Relaxed surfaces of VCrIr2 (P4/mmm)

Miller indices refer to the conventional cell with roughly a = 3.9 Å, c = 3.6 Å. A slab's termination, or an adsorbate's site, needn't be the most stable one. Unless it was free, the lattice is the bulk crystal's, which may come from another functional.

A (111) slab (6 Cr, 12 Ir and 6 V atoms), relaxed in r2SCAN:
24
Lattice="5.302 0 0 -2.4562 4.6988 0 0 0 25.4881" pbc="T T F"
Cr 1.852 2.089 7.055
V -2.011 4.429 7.288
Ir -0.787 2.084 7.491
Ir 0.634 4.431 7.491
Ir 1.151 0.915 9.39
Ir 2.568 3.255 9.39
Cr 3.773 0.926 9.601
V -0.116 3.282 9.559
V 2.411 1.751 11.645
Cr -1.482 4.109 11.615
Ir -0.199 1.737 11.677
Ir 1.214 4.071 11.677
Ir 2.266 0.223 13.811
V 4.957 0.209 13.844
Ir 3.698 2.588 13.811
Cr 1.092 2.55 13.874
Cr 3.595 1.034 15.887
V -0.273 3.376 15.928
Ir 0.916 1.045 16.099
Ir 2.344 3.403 16.099
Ir -1.024 2.227 17.997
Ir 0.398 4.575 17.997
V 1.622 2.229 18.201
Cr -2.241 4.569 18.432

A (212) slab (18 Cr, 36 Ir and 18 V atoms), relaxed in r2SCAN:
72
Lattice="5.302 0 0 -0.3896 16.4128 0 0 0 25.823" pbc="T T F"
Cr 3.673 13.264 7.257
Ir 1.002 13.128 7.517
Ir 0.138 2.721 8.041
V 2.764 2.776 8.038
V -0.147 10.971 8.035
Ir 2.564 10.975 8.072
Cr 4.214 0.498 8.429
Cr 1.364 8.699 8.434
Ir 1.534 0.519 8.603
Ir 3.977 8.732 8.677
V 0.06 14.71 9.137
Ir 2.627 14.699 9.179
Ir 0.16 6.495 9.268
V 2.86 6.496 9.287
Cr 4.317 4.241 9.717
Ir 1.679 4.291 9.675
Ir 4.105 12.445 9.793
Cr 1.478 12.45 9.854
V 0.374 1.965 10.348
Ir 3.049 1.986 10.359
Ir 0.256 10.175 10.416
V 2.955 10.167 10.443
Ir 1.687 7.937 11.017
Cr 1.433 16.143 11.029
Ir 4.07 16.132 11.004
Cr 4.355 7.908 11.092
Ir 3.049 5.647 11.643
V 0.364 5.695 11.633
Ir 0.179 13.871 11.646
V 2.845 13.888 11.676
Cr 1.792 3.4 12.247
Ir 4.441 3.394 12.263
Ir 1.641 11.593 12.313
Cr 4.308 11.591 12.307
Ir 0.567 1.125 12.898
V 3.227 1.116 12.893
V 0.398 9.334 12.93
Ir 3.058 9.326 12.925
Ir 1.594 15.27 13.51
Cr 4.229 15.273 13.516
Cr 1.833 7.05 13.576
Ir 4.486 7.056 13.56
V 0.391 12.976 14.147
Ir 0.577 4.804 14.18
V 3.261 4.755 14.19
Ir 3.057 12.992 14.177
Cr 4.573 2.542 14.731
Ir 1.938 2.513 14.806
Cr 1.802 10.72 14.794
Ir 4.467 10.731 14.819
V 0.67 0.284 15.38
Ir 3.369 0.276 15.407
Ir 0.577 8.464 15.464
V 3.251 8.486 15.475
Cr 1.757 14.413 15.969
Ir 4.432 14.418 16.03
Ir 1.947 6.16 16.148
Cr 4.61 6.21 16.106
V 0.765 3.954 16.536
Ir 3.465 3.955 16.555
Ir 0.608 12.164 16.643
V 3.176 12.154 16.685
Ir 4.95 1.718 17.146
Ir 2.091 9.931 17.22
Cr 2.26 1.752 17.389
Cr 4.713 9.952 17.394
V 0.861 7.674 17.785
Ir 3.487 7.729 17.782
Ir 0.671 15.889 17.751
V 3.383 15.892 17.788
Ir 2.233 13.735 18.306
Cr 4.864 13.599 18.566

A (101) slab (8 Cr, 16 Ir and 8 V atoms), relaxed in r2SCAN:
32
Lattice="5.302 0 0 0 7.7688 0 0 0 25.1354" pbc="T T F"
Cr 4.153 5.827 7.275
Ir 1.472 5.827 7.528
V 0.4 3.909 8.7
Ir 3.031 3.912 8.717
V 0.4 7.745 8.7
Ir 3.031 7.741 8.717
Cr 1.843 1.942 9.847
Ir 4.499 1.942 9.833
Ir 4.537 5.827 9.918
Cr 1.906 5.827 9.976
Ir 0.583 0.009 11.248
V 3.246 0.016 11.249
Ir 0.583 3.875 11.248
V 3.246 3.868 11.249
Cr 4.627 1.942 12.519
Ir 1.979 1.942 12.554
Ir 2.036 5.827 12.582
Cr 4.689 5.827 12.616
V 0.768 3.901 13.886
Ir 3.431 3.893 13.887
V 0.768 7.752 13.886
Ir 3.431 7.76 13.887
Cr 2.108 1.942 15.16
Ir 4.779 1.942 15.217
Cr 2.172 5.827 15.288
Ir 4.818 5.827 15.302
Ir 0.984 0.028 16.418
V 3.615 0.024 16.435
Ir 0.984 3.857 16.418
V 3.615 3.86 16.435
Ir 2.543 1.942 17.607
Cr 5.164 1.942 17.86

A (221) slab (18 Cr, 36 Ir and 18 V atoms), relaxed in r2SCAN with the first 28 atoms held:
72
Lattice="5.4934 0 0 0 15.4448 0 0 0 26.1119" pbc="T T F"
V 0 5.327 11.131
Cr 2.747 5.327 11.131
Cr 0 13.049 11.131
V 2.747 13.049 11.131
Ir 1.373 7.501 11.772
Ir 4.12 7.501 11.772
Ir 1.373 15.224 11.772
Ir 4.12 15.224 11.772
V 0 1.954 12.414
Cr 2.747 1.954 12.414
Cr 0 9.676 12.414
V 2.747 9.676 12.414
Ir 1.373 4.129 13.056
Ir 4.12 4.129 13.056
Ir 1.373 11.851 13.056
Ir 4.12 11.851 13.056
Cr 0 6.304 13.698
V 2.747 6.304 13.698
V 0 14.026 13.698
Cr 2.747 14.026 13.698
Ir 1.373 0.756 14.339
Ir 4.12 0.756 14.339
Ir 1.373 8.478 14.339
Ir 4.12 8.478 14.339
Cr 0 2.931 14.981
V 2.747 2.931 14.981
V 0 10.653 14.981
Cr 2.747 10.653 14.981
Cr 2.747 15.404 7.28
V 0 0.06 7.508
Ir 1.408 2.095 7.996
Ir 4.085 2.095 7.996
Ir 1.349 9.918 8.047
Ir 4.144 9.918 8.047
Cr 0 4.321 8.484
Cr 2.747 12.044 8.528
V 2.747 4.318 8.668
V 0 12.034 8.687
Ir 1.375 14.186 9.161
Ir 4.118 14.186 9.161
Ir 1.363 6.429 9.272
Ir 4.131 6.429 9.272
V 0 8.618 9.727
Cr 0 0.963 9.844
V 2.747 1.008 9.846
Cr 2.747 8.654 9.795
Ir 1.369 3.154 10.489
Ir 4.125 3.154 10.489
Ir 1.38 10.86 10.502
Ir 4.113 10.86 10.502
Ir 1.38 5.12 15.61
Ir 4.113 5.12 15.61
Ir 1.369 12.825 15.623
Ir 4.125 12.825 15.623
Cr 2.747 7.326 16.317
Cr 0 15.016 16.268
V 2.747 14.972 16.265
V 0 7.362 16.385
Ir 1.363 9.551 16.84
Ir 4.131 9.551 16.84
Ir 1.375 1.794 16.951
Ir 4.118 1.794 16.951
V 0 3.946 17.425
V 2.747 11.662 17.444
Cr 2.747 3.936 17.584
Cr 0 11.659 17.628
Ir 1.349 6.062 18.065
Ir 4.144 6.062 18.065
Ir 1.408 13.884 18.116
Ir 4.085 13.884 18.116
V 0 0.475 18.604
Cr 2.747 0.576 18.832
